Relaxed structures from a DFT study of one Ta atom on free-standing monolayer 1T-PtSe2 with one Se vacancy in the upper face

They can include metastable forms and reference structures, such as a clean host or a free molecule. Learned potentials proposed many of the starting structures, and made any amorphous part.

A slab (Pt16Se31Ta, net moment 3 μB), relaxed in r2SCAN+rVV10:
48
Lattice="14.737 0 0 -7.3685 12.7626 0 0 0 17" pbc="T T F"
Se 0.043 1.79 6.586
Se 10.883 2.202 6.93
Se 5.538 11.644 6.933
Se 3.774 2.182 6.978
Se 7.342 8.405 7.047
Se -5.557 11.643 6.964
Se -1.852 11.675 7.036
Se 1.809 11.68 7.026
Se 7.327 2.103 7.069
Se 1.722 5.3 7.133
Se 5.422 5.265 7.11
Se 9.173 5.281 7.072
Se -3.661 8.377 7.071
Se 3.643 8.428 7.064
Se -0.025 8.461 7.14
Se -1.745 5.204 7.19
Pt 12.951 1.033 8.153
Pt 1.746 0.97 8.25
Ta 0.115 3.612 8.294
Pt -3.713 10.588 8.31
Pt 3.688 10.632 8.307
Pt 7.357 10.607 8.257
Pt 5.484 1.034 8.378
Pt 9.2 1.048 8.352
Pt 7.321 4.222 8.398
Pt 11.028 4.205 8.398
Pt 5.497 7.418 8.413
Pt 9.181 7.41 8.408
Pt -0.02 10.624 8.39
Pt 3.602 4.178 8.456
Pt -1.838 7.397 8.504
Pt 1.807 7.46 8.495
Se 11.179 0.024 9.556
Se -3.828 12.713 9.6
Se 12.807 3.013 9.697
Se 5.485 3.156 9.72
Se 9.175 3.158 9.702
Se 7.337 6.353 9.736
Se -1.903 9.577 9.701
Se 1.88 9.628 9.705
Se 5.54 9.621 9.653
Se 9.165 9.599 9.66
Se -0.017 12.746 9.713
Se 3.644 6.339 9.775
Se 11.018 6.322 9.76
Se 2.087 2.786 10.023
Se -0.008 6.938 10.198
Pt 0.605 4.679 10.414

A slab (Pt16Se31Ta, net moment 1 μB), relaxed in r2SCAN+rVV10:
48
Lattice="14.737 0 0 -7.3685 12.7626 0 0 0 17" pbc="T T F"
Ta 14.734 0.002 6.598
Se -0.002 2.282 7.287
Se -5.396 11.624 7.287
Se 5.391 11.623 7.287
Se 3.936 2.274 7.48
Se 10.797 2.275 7.481
Se 7.366 8.217 7.48
Se 7.366 2.126 7.684
Se -1.823 5.327 7.714
Se 1.819 5.327 7.714
Se 5.522 5.32 7.683
Se 9.211 5.32 7.684
Se -3.668 8.524 7.714
Se -0.002 8.51 7.666
Se 3.664 8.524 7.714
Se -1.848 11.678 7.714
Se 1.843 11.678 7.714
Pt 1.842 1.066 8.603
Pt 12.891 1.066 8.604
Pt 7.366 10.634 8.603
Pt 5.512 1.074 8.988
Pt 9.221 1.074 8.988
Pt 3.684 4.24 8.987
Pt 11.049 4.24 8.987
Pt 7.366 4.255 9.003
Pt -1.838 7.449 9.014
Pt 1.834 7.449 9.014
Pt 5.538 7.452 8.987
Pt 9.194 7.452 8.987
Pt -0.002 10.63 9.014
Pt -0.002 4.278 9.075
Pt -3.667 10.625 9.076
Pt 3.663 10.625 9.076
Se 3.514 0.086 10.178
Se 11.219 0.085 10.179
Se 1.829 3.004 10.178
Se 12.904 3.004 10.178
Se 5.681 9.676 10.178
Se 9.051 9.677 10.178
Se 5.519 3.189 10.321
Se 9.214 3.189 10.322
Se -3.683 6.384 10.341
Se 3.679 6.384 10.341
Se 7.366 6.389 10.321
Se -0.002 12.76 10.341
Se -0.002 6.506 10.401
Se -1.735 9.51 10.402
Se 1.732 9.51 10.402

A slab (Pt16Se31Ta, net moment 3 μB), relaxed in r2SCAN+rVV10:
48
Lattice="14.737 0 0 -7.3685 12.7626 0 0 0 17" pbc="T T F"
Pt 2.535 0.718 6.78
Se -5.581 11.187 6.981
Se 4.136 2.428 7.099
Se -0.109 2.176 7.425
Se 10.92 2.199 7.512
Se 1.804 5.325 7.511
Se 7.312 8.351 7.459
Se -3.687 8.478 7.515
Se -0.017 8.514 7.531
Se -1.857 11.729 7.46
Se 1.827 11.726 7.547
Se 5.492 11.757 7.472
Se 7.382 2.136 7.571
Se -1.875 5.332 7.559
Se 9.192 5.331 7.559
Se 5.482 5.383 7.602
Se 3.678 8.52 7.56
Pt -3.739 10.642 8.718
Pt 7.397 10.817 8.721
Ta 1.308 0.534 8.798
Pt 12.936 1.045 8.827
Pt 5.502 1.103 8.782
Pt -0.029 4.241 8.831
Pt 3.647 4.231 8.795
Pt -0.029 10.654 8.837
Pt 3.682 10.67 8.842
Pt 9.195 1.08 8.901
Pt 7.346 4.281 8.877
Pt 11.036 4.253 8.896
Pt 1.819 7.449 8.858
Pt -1.865 7.457 8.871
Pt 5.505 7.488 8.927
Pt 9.178 7.475 8.861
Se 1.742 2.932 10.033
Se 3.503 0.037 10.072
Se -1.918 9.646 10.133
Se -5.579 9.67 10.092
Se 5.615 9.735 10.137
Se 11.108 0.024 10.177
Se 12.911 3.144 10.18
Se 5.473 3.187 10.152
Se 9.181 3.212 10.22
Se 3.612 6.329 10.206
Se -0.013 6.369 10.187
Se 7.361 6.411 10.215
Se 11.031 6.409 10.211
Se 1.827 9.594 10.175
Se -0.08 12.761 10.19

A slab (Pt16Se31Ta, net moment 3 μB), relaxed in r2SCAN+rVV10:
48
Lattice="14.737 0 0 -7.3685 12.7626 0 0 0 17" pbc="T T F"
Se 3.941 2.3 6.068
Se 10.888 2.329 6.14
Se 7.43 2.213 6.241
Se 1.863 5.372 6.247
Se 7.401 8.368 6.18
Se 0.032 2.206 6.26
Se -1.839 5.415 6.304
Se 5.587 5.405 6.27
Se 9.245 5.416 6.291
Se -3.664 8.593 6.342
Se 0.025 8.569 6.306
Se 3.716 8.566 6.309
Se -5.506 11.736 6.316
Se -1.813 11.757 6.305
Se 1.878 11.756 6.305
Se 5.555 11.765 6.313
Pt 2.013 1.257 7.438
Pt 0.046 4.309 7.547
Pt 3.713 4.3 7.493
Pt 5.588 1.148 7.571
Pt 9.246 1.138 7.605
Pt 12.832 1.169 7.576
Pt 7.391 4.325 7.594
Pt 11.083 4.337 7.617
Pt 1.869 7.49 7.609
Pt 5.54 7.476 7.632
Pt 0.032 10.696 7.633
Pt 3.715 10.689 7.641
Pt 7.409 10.659 7.619
Pt -1.801 7.502 7.651
Pt 9.24 7.511 7.652
Pt -3.664 10.738 7.667
Ta 0.102 0.18 8.64
Se 7.407 0.07 8.948
Se 3.697 0.186 8.908
Se -1.774 3.255 8.93
Se 5.509 3.263 8.888
Se 9.239 3.266 8.926
Se 0.062 6.381 8.935
Se 3.667 6.355 8.928
Se 5.574 9.611 8.948
Se 11.083 0.077 8.951
Se -3.644 6.449 8.991
Se 7.392 6.429 8.955
Se -5.515 9.641 8.983
Se -1.815 9.646 8.965
Se 1.875 9.619 8.954
Se 0.258 0.087 10.932

A slab (Pt16Se31Ta, net moment 5 μB), relaxed in r2SCAN+rVV10:
48
Lattice="14.737 0 0 -7.3685 12.7626 0 0 0 17" pbc="T T F"
Se 10.812 2.072 6.641
Se 3.884 2.334 6.712
Se 5.644 11.068 6.692
Se 7.265 2.059 6.804
Se -0.053 2.266 6.835
Se 9.238 5.129 6.834
Se 7.436 8.227 6.775
Se 1.659 11.675 6.779
Se -5.53 11.891 6.764
Se 5.483 5.192 6.86
Se -1.829 5.288 6.93
Se -3.717 8.447 6.884
Se -0.038 8.477 6.909
Se 3.683 8.456 6.894
Se -1.974 11.666 6.876
Se 1.839 5.346 6.957
Pt 9.105 0.99 8.114
Pt 1.858 1.193 8.146
Pt 5.552 7.35 8.122
Pt 3.66 10.639 8.058
Pt 5.444 1.041 8.179
Pt 12.626 1.503 8.209
Pt 11.087 4.099 8.208
Pt 7.337 4.162 8.166
Pt 9.248 7.246 8.172
Pt -1.873 7.421 8.243
Pt -3.845 10.603 8.196
Pt -0.094 10.616 8.189
Ta 7.058 12.574 8.203
Pt 0.011 4.322 8.316
Pt 3.676 4.284 8.277
Pt 1.837 7.476 8.253
Pt 7.085 9.936 8.448
Se 11.037 0.011 9.393
Se 3.554 0.02 9.483
Se 5.511 3.146 9.544
Se 9.176 3.077 9.482
Se 11.075 6.232 9.55
Se 7.354 6.283 9.492
Se -1.974 9.573 9.52
Se 1.851 9.657 9.495
Se -0.09 12.729 9.511
Se 1.847 3.2 9.597
Se -0.01 6.438 9.614
Se 3.724 6.466 9.57
Se 9.173 9.306 9.56
Se -1.778 3.332 9.755
Se 6.918 11.571 10.358

A slab (Pt16Se31Ta, net moment 3 μB), relaxed in r2SCAN+rVV10:
48
Lattice="14.737 0 0 -7.3685 12.7626 0 0 0 17" pbc="T T F"
Se 0.073 2.297 6.778
Se 5.416 11.55 6.776
Se 3.84 2.205 6.913
Se 7.379 8.333 6.912
Se -5.568 11.724 6.88
Se 1.873 5.299 7.001
Se -3.681 8.5 7.011
Se -0.01 8.514 7.021
Se 3.716 8.491 7
Se -1.833 11.701 7.011
Se 7.487 2.094 7.107
Se 9.298 5.231 7.107
Se -1.842 5.321 7.084
Se 5.592 5.279 7.051
Se 1.839 11.697 7.084
Se 11.273 2 7.201
Ta 13.492 0.717 8.142
Pt 1.724 1.059 8.174
Pt 7.313 10.74 8.173
Pt 5.527 1.06 8.341
Pt 3.709 4.227 8.347
Pt 1.858 7.436 8.321
Pt 5.562 7.437 8.347
Pt 9.214 7.446 8.34
Pt -3.733 10.663 8.269
Pt 7.424 4.222 8.418
Pt 0.036 4.299 8.369
Pt -1.849 7.465 8.371
Pt -0.021 10.631 8.371
Pt 3.664 10.582 8.368
Pt 9.286 0.997 8.493
Pt 11.148 4.223 8.493
Se 3.53 0.05 9.538
Se 9.089 9.68 9.537
Se 1.84 3.11 9.618
Se 5.595 9.615 9.617
Se 5.536 3.169 9.69
Se -3.694 6.419 9.71
Se 0.036 6.399 9.668
Se 3.693 6.376 9.671
Se 7.391 6.384 9.689
Se 1.846 9.532 9.668
Se -1.905 9.608 9.666
Se -0.037 12.753 9.71
Se 9.28 3.15 9.783
Se -1.677 3.616 10.066
Se 3.399 12.407 10.065
Pt 12.506 1.289 10.224

A slab (Pt16Se31Ta, net moment 3 μB), relaxed in r2SCAN+rVV10:
48
Lattice="14.737 0 0 -7.3685 12.7626 0 0 0 17" pbc="T T F"
Se 5.457 11.712 6.915
Se 7.369 8.343 6.993
Se -0.005 2.105 7.089
Se 10.989 2.151 7.111
Se -5.555 11.606 7.09
Se 3.703 2.109 7.153
Se 7.347 2.088 7.174
Se -1.844 5.282 7.165
Se 1.855 5.295 7.172
Se 5.53 5.316 7.205
Se 9.211 5.277 7.181
Se -3.68 8.461 7.159
Se 0.014 8.467 7.166
Se 3.721 8.472 7.159
Se 1.899 11.645 7.178
Se -1.846 11.653 7.167
Pt 1.808 0.98 8.384
Pt 12.878 1.062 8.361
Ta 7.05 10.46 8.427
Pt 5.498 1.013 8.504
Pt 9.218 1.028 8.482
Pt 0.007 4.21 8.461
Pt 3.68 4.214 8.508
Pt 7.365 4.215 8.505
Pt 11.061 4.218 8.502
Pt -1.837 7.408 8.486
Pt 1.858 7.416 8.499
Pt 5.551 7.439 8.519
Pt 9.202 7.407 8.482
Pt -3.714 10.588 8.465
Pt 0.018 10.602 8.482
Pt 3.754 10.598 8.479
Pt 7.305 12.546 9.71
Se -1.81 3.134 9.796
Se 1.815 3.083 9.769
Se 5.518 3.142 9.836
Se 9.209 3.143 9.813
Se -3.665 6.349 9.827
Se 0 6.334 9.82
Se 7.373 6.344 9.842
Se 3.711 6.359 9.827
Se -1.843 9.547 9.799
Se 1.894 9.566 9.796
Se 9.178 9.564 9.816
Se -3.768 12.708 9.779
Se -0.003 12.722 9.815
Se 3.757 12.752 9.764
Se 5.436 9.499 10.085

A slab (Pt16Se31Ta, net moment 3 μB), relaxed in r2SCAN+rVV10:
48
Lattice="14.737 0 0 -7.3685 12.7626 0 0 0 17" pbc="T T F"
Se 5.246 11.985 6.464
Se 1.486 12.07 7.116
Se 10.72 2.347 7.229
Se 0.082 2.054 7.296
Se 3.926 8.185 7.283
Se -0.013 8.49 7.281
Se 1.901 5.242 7.366
Se -1.859 5.307 7.377
Se -1.984 11.764 7.428
Se 3.726 2.154 7.454
Se 7.293 2.218 7.524
Se -3.703 8.51 7.542
Se 5.57 5.327 7.574
Se 9.174 5.37 7.571
Pt 3.24 10.477 7.551
Se 7.424 8.521 7.709
Se -5.646 11.559 7.7
Pt 12.812 1.123 8.322
Pt 0.021 4.209 8.645
Pt 1.899 7.395 8.6
Pt -0.051 10.693 8.577
Pt 9.148 1.145 8.749
Pt -1.797 7.429 8.727
Pt 1.812 0.996 8.759
Pt 5.471 1.079 8.83
Pt 3.669 4.22 8.813
Pt 11.067 4.26 8.772
Ta 5.182 11.322 8.825
Pt 7.369 4.277 8.919
Pt -3.656 10.617 8.882
Pt 5.589 7.422 8.964
Pt 9.262 7.46 8.968
Pt 7.504 10.513 9.212
Se 2.014 9.702 9.525
Se 12.961 3.029 9.88
Se 0.07 6.358 9.962
Se 11.169 0.255 10.096
Se 1.785 3.136 10.052
Se 3.629 6.365 10.111
Se -1.698 9.549 10.059
Se -0.018 12.723 10.063
Se 3.62 0.006 10.159
Se 5.497 3.186 10.205
Se 9.262 3.187 10.171
Se -3.552 6.348 10.16
Se 7.417 6.374 10.314
Se -5.16 9.442 10.488
Se 5.625 9.447 10.536

A slab (Pt16Se31Ta, net moment 3 μB), relaxed in r2SCAN+rVV10:
48
Lattice="14.737 0 0 -7.3685 12.7626 0 0 0 17" pbc="T T F"
Se 5.141 11.75 6.839
Se -5.16 11.914 6.8
Se 10.788 2.296 7.008
Se -0.004 2.059 7.141
Se 3.841 2.266 7.119
Se 7.319 2.207 7.193
Se -1.86 5.3 7.218
Se -0.015 8.472 7.227
Se -1.815 11.722 7.172
Se 1.747 11.706 7.16
Se 1.832 5.295 7.25
Se 5.511 5.408 7.302
Se 9.177 5.38 7.284
Se -3.679 8.44 7.255
Se 3.669 8.475 7.292
Se 7.383 8.464 7.341
Pt 12.782 1.08 8.324
Pt 8.266 10.644 8.348
Pt 1.902 1.034 8.361
Pt 5.528 1.093 8.521
Pt 9.159 1.095 8.473
Pt -0.019 4.187 8.508
Pt 11.02 4.254 8.538
Pt -3.617 10.623 8.485
Pt -0.032 10.625 8.534
Pt 3.532 10.642 8.517
Pt 3.665 4.253 8.587
Pt 7.336 4.297 8.587
Pt -1.836 7.402 8.576
Pt 1.814 7.407 8.585
Pt 9.237 7.429 8.68
Pt 5.513 7.5 8.713
Ta 6.207 11.537 8.995
Se 3.668 0.005 9.775
Se 1.797 3.056 9.816
Se 12.878 3.059 9.757
Se 9.182 3.18 9.85
Se 7.356 0 9.854
Se 11.052 0.009 9.86
Se 5.508 3.188 9.898
Se -0.009 6.3 9.888
Se -1.848 9.554 9.884
Se 1.768 9.559 9.89
Se -3.633 6.333 9.952
Se 3.632 6.359 9.961
Se 7.362 6.392 9.99
Se -5.294 9.484 10.115
Se 5.181 9.599 10.2

A slab (Pt16Se31Ta, net moment 3 μB), relaxed in r2SCAN+rVV10:
48
Lattice="14.737 0 0 -7.3685 12.7626 0 0 0 17" pbc="T T F"
Se 7.478 8.204 6.724
Se 5.384 11.868 6.738
Se 10.8 2.305 6.799
Se 7.285 2.073 6.919
Se 3.742 2.199 6.935
Se 5.445 5.134 6.893
Se 0.006 2.162 6.979
Se -1.826 5.339 7.007
Se 9.213 5.313 6.981
Se 1.859 5.365 7.041
Se -3.662 8.468 7.015
Se 0.044 8.529 7.021
Se -5.561 11.697 6.97
Se -1.84 11.687 6.991
Se 1.881 11.679 7.007
Se 3.767 8.643 7.07
Pt 5.572 7.345 8.115
Pt 12.836 1.156 8.203
Pt 7.332 4.21 8.239
Pt 1.726 1.003 8.345
Pt 5.464 1.055 8.314
Pt 9.158 1.106 8.254
Pt 0.011 4.279 8.335
Pt 11.046 4.266 8.312
Pt -1.8 7.454 8.343
Pt 1.904 7.507 8.349
Pt -3.704 10.614 8.299
Pt 0.031 10.651 8.345
Pt 3.653 4.238 8.363
Pt 9.277 7.377 8.362
Pt 3.767 10.788 8.426
Ta 7.086 11.868 8.511
Pt 7.141 9.347 8.849
Se 7.345 0.025 9.644
Se 11.017 0.224 9.618
Se 5.516 3.17 9.632
Se 9.174 3.2 9.591
Se 12.905 3.158 9.608
Se 7.338 6.326 9.592
Se 3.784 6.45 9.614
Se -1.837 9.6 9.64
Se -3.77 12.741 9.643
Se 1.789 3.124 9.672
Se -3.617 6.363 9.698
Se 0.053 6.408 9.665
Se 1.935 9.652 9.675
Se -5.359 9.537 9.796
Se 5.646 10.617 10.276

A slab (Pt16Se31Ta, net moment 3 μB), relaxed in r2SCAN+rVV10:
48
Lattice="14.737 0 0 -7.3685 12.7626 0 0 0 17" pbc="T T F"
Se 10.766 2.235 6.53
Se 5.453 11.767 6.47
Se 0.014 2.146 6.626
Se 3.909 2.225 6.581
Se -5.466 11.762 6.604
Se 7.331 2.074 6.71
Se 5.495 5.21 6.72
Se -1.875 5.309 6.698
Se 1.834 5.293 6.718
Se 9.146 5.29 6.712
Se -3.729 8.473 6.741
Se -0.019 8.498 6.728
Se 3.699 8.455 6.677
Se 1.803 11.671 6.739
Se 7.321 8.456 6.788
Se -1.847 11.649 6.773
Pt 12.793 1.12 7.842
Pt 9.199 1.014 8.046
Pt 1.873 1.101 7.986
Pt -0.026 4.24 8.02
Pt 11.005 4.23 8.01
Pt -1.866 7.422 8.047
Pt 1.838 7.428 8.023
Pt 5.476 7.355 7.976
Pt -3.76 10.61 8.046
Pt 3.821 10.558 7.956
Pt 5.512 1.024 8.071
Pt 3.663 4.221 8.067
Pt 7.33 4.207 8.054
Pt 9.194 7.383 8.07
Pt 0.004 10.597 8.092
Ta 7.281 12.214 8.234
Pt 6.786 9.779 8.751
Se 12.86 3.118 9.283
Se 1.971 9.562 9.324
Se 3.768 12.717 9.27
Se 1.792 3.142 9.357
Se 5.498 3.143 9.403
Se 9.192 3.148 9.358
Se 7.307 6.348 9.386
Se 11.052 6.33 9.386
Se -0.014 6.355 9.355
Se 3.664 6.385 9.372
Se -1.903 9.545 9.386
Se 9.154 9.48 9.424
Se -0.004 12.719 9.424
Se -3.754 12.76 9.365
Se 6.786 11.583 10.53

A slab (Pt16Se31Ta, net moment 3 μB), relaxed in r2SCAN+rVV10:
48
Lattice="14.737 0 0 -7.3685 12.7626 0 0 0 17" pbc="T T F"
Se 3.847 2.25 7.093
Se 10.836 2.25 7.094
Se 7.342 8.303 7.093
Se 7.342 2.131 7.24
Se -0.027 2.159 7.174
Se -1.875 5.335 7.228
Se 1.821 5.335 7.228
Se 5.491 5.336 7.24
Se 9.192 5.336 7.24
Se -3.711 8.514 7.227
Se -0.027 8.522 7.22
Se 3.657 8.515 7.228
Se -5.537 11.703 7.173
Se -1.862 11.716 7.227
Se 1.809 11.716 7.228
Se 5.484 11.703 7.173
Pt 1.863 1.104 8.464
Pt 12.821 1.104 8.464
Pt -0.027 4.273 8.537
Pt 7.342 4.268 8.544
Pt -3.706 10.646 8.537
Pt 3.653 10.646 8.537
Pt 7.342 10.594 8.464
Pt 5.51 1.082 8.556
Pt 9.173 1.082 8.556
Pt 3.667 4.274 8.556
Pt 11.016 4.274 8.556
Pt 5.498 7.446 8.556
Pt 9.185 7.446 8.556
Pt -1.868 7.459 8.554
Pt 1.815 7.459 8.554
Pt -0.027 10.648 8.554
Ta 14.71 0.013 9.569
Se 3.628 0.018 9.859
Se 11.056 0.018 9.859
Se 1.805 3.176 9.859
Se 5.502 3.205 9.878
Se 9.181 3.206 9.878
Se 12.879 3.176 9.859
Se -3.697 6.403 9.907
Se -0.027 6.386 9.875
Se 3.644 6.403 9.907
Se 7.342 6.391 9.878
Se -1.876 9.589 9.875
Se 1.823 9.589 9.875
Se 5.519 9.608 9.859
Se 9.165 9.608 9.858
Se -0.027 12.76 9.907

A slab (Pt16Se31Ta, net moment 3 μB), relaxed in r2SCAN+rVV10:
48
Lattice="14.737 0 0 -7.3685 12.7626 0 0 0 17" pbc="T T F"
Se 0.03 2.168 6.904
Se 3.949 2.212 6.92
Se 7.427 8.236 6.919
Se 5.506 11.652 6.904
Se 1.885 5.274 6.992
Se -0.009 8.514 7.042
Se 3.743 8.493 6.992
Se -5.528 11.699 6.993
Se 5.612 5.268 7.091
Se -3.679 8.5 7.106
Se -1.833 11.698 7.106
Se 7.483 2.088 7.22
Se 9.302 5.238 7.22
Se -1.886 5.307 7.163
Se 1.829 11.742 7.162
Se 11.204 2.04 7.563
Pt 1.844 1.104 8.26
Pt 1.873 7.427 8.314
Pt 7.335 10.613 8.26
Pt 5.545 1.05 8.444
Pt 3.735 4.239 8.363
Pt 0.04 4.279 8.372
Pt 5.565 7.408 8.363
Pt 9.232 7.435 8.444
Pt -1.831 7.462 8.431
Pt -0.009 10.618 8.431
Pt 3.682 10.588 8.371
Pt -3.71 10.65 8.391
Pt 7.413 4.228 8.5
Ta 14.177 0.323 8.572
Pt 9.219 1.002 8.653
Pt 11.11 4.278 8.654
Se 1.879 3.163 9.648
Se 5.569 9.553 9.648
Se 3.592 0.048 9.659
Se 0.073 6.391 9.675
Se 3.685 6.381 9.69
Se 1.871 9.504 9.675
Se -1.872 9.589 9.739
Se 9.123 9.627 9.659
Pt 12.377 1.363 9.807
Se 5.522 3.182 9.757
Se 7.374 6.39 9.757
Se -3.657 6.474 9.845
Se -0.066 12.693 9.845
Se 9.213 3.189 9.959
Se -1.625 3.615 10.096
Se 3.426 12.363 10.095

A slab (Pt16Se31Ta, net moment 3 μB), relaxed in r2SCAN+rVV10:
48
Lattice="14.737 0 0 -7.3685 12.7626 0 0 0 17" pbc="T T F"
Pt 3.101 10.293 6.813
Se 3.793 8.025 7.012
Se 1.483 12.026 7.012
Se 5.83 11.867 7.122
Se 10.966 2.238 7.3
Se 7.426 8.369 7.3
Se 0.07 8.542 7.328
Se 0.004 2.107 7.435
Se 3.719 2.141 7.379
Se 7.394 2.178 7.406
Se -1.804 5.323 7.392
Se 1.848 5.284 7.383
Se 5.588 5.306 7.406
Se 9.241 5.329 7.424
Se -3.655 8.529 7.392
Se -5.536 11.703 7.435
Se -1.863 11.712 7.383
Pt 1.925 7.451 8.618
Pt 0.052 10.695 8.618
Pt 12.938 1.035 8.685
Pt 1.852 1.063 8.692
Pt 5.524 1.078 8.71
Pt 9.23 1.114 8.68
Pt 3.701 4.235 8.71
Pt 0.027 4.255 8.725
Pt 11.093 4.27 8.727
Pt 5.585 7.427 8.68
Pt -1.782 7.473 8.683
Pt 9.25 7.463 8.727
Pt -3.665 10.649 8.725
Pt 7.371 10.677 8.685
Pt 7.402 4.267 8.762
Ta 4.285 10.976 8.852
Se 2.034 9.676 9.868
Se 3.669 0.01 10.046
Se 7.399 0.015 9.998
Se -1.804 3.135 10.032
Se 1.849 3.163 10.046
Se -3.614 6.415 10.05
Se 0.07 6.446 10.012
Se 3.717 6.391 9.998
Se -5.549 9.623 10.032
Se -1.746 9.591 10.012
Se 5.541 3.193 10.065
Se 9.261 3.2 10.075
Se 7.407 6.411 10.075
Se 11.08 0.192 10.186
Se 5.712 9.49 10.187

A slab (Pt16Se31), relaxed in r2SCAN+rVV10:
47
Lattice="14.737 0 0 -7.3685 12.7626 0 0 0 17" pbc="T T F"
Se 3.756 2.135 7.025
Se 1.895 5.272 6.981
Se 5.592 5.279 7.044
Se 7.397 8.441 7.024
Se -3.682 8.5 7.041
Se 0.009 8.503 7.024
Se 3.75 8.485 6.98
Se -5.553 11.714 7.006
Se -1.834 11.701 7.041
Se 7.458 2.112 7.138
Se 0.08 2.174 7.096
Se 9.269 5.248 7.138
Se -1.845 5.299 7.114
Se 5.527 11.606 7.096
Se 1.856 11.711 7.114
Se 11.332 1.966 7.673
Pt 1.878 1.095 8.269
Pt 1.874 7.426 8.304
Pt -3.698 10.643 8.338
Pt 7.359 10.589 8.269
Pt 5.53 1.049 8.391
Pt 3.722 4.227 8.354
Pt 7.401 4.235 8.446
Pt 0.058 4.286 8.385
Pt 5.568 7.426 8.354
Pt 9.225 7.449 8.39
Pt -1.83 7.457 8.378
Pt -0.004 10.619 8.378
Pt 3.686 10.57 8.384
Pt 9.203 1.004 8.558
Pt 11.101 4.291 8.558
Se 3.703 6.37 9.648
Pt 12.362 1.372 9.708
Se 1.875 3.159 9.68
Se 5.535 3.173 9.737
Se 0.053 6.425 9.682
Se 7.388 6.383 9.737
Se 1.831 9.505 9.681
Se -5.55 9.622 9.663
Se -1.858 9.581 9.689
Se 5.57 9.559 9.68
Se -3.74 12.758 9.663
Se -3.672 6.465 9.752
Se -0.066 12.71 9.753
Se 9.21 3.191 9.861
Se -1.672 3.601 10.02
Se 3.414 12.41 10.019
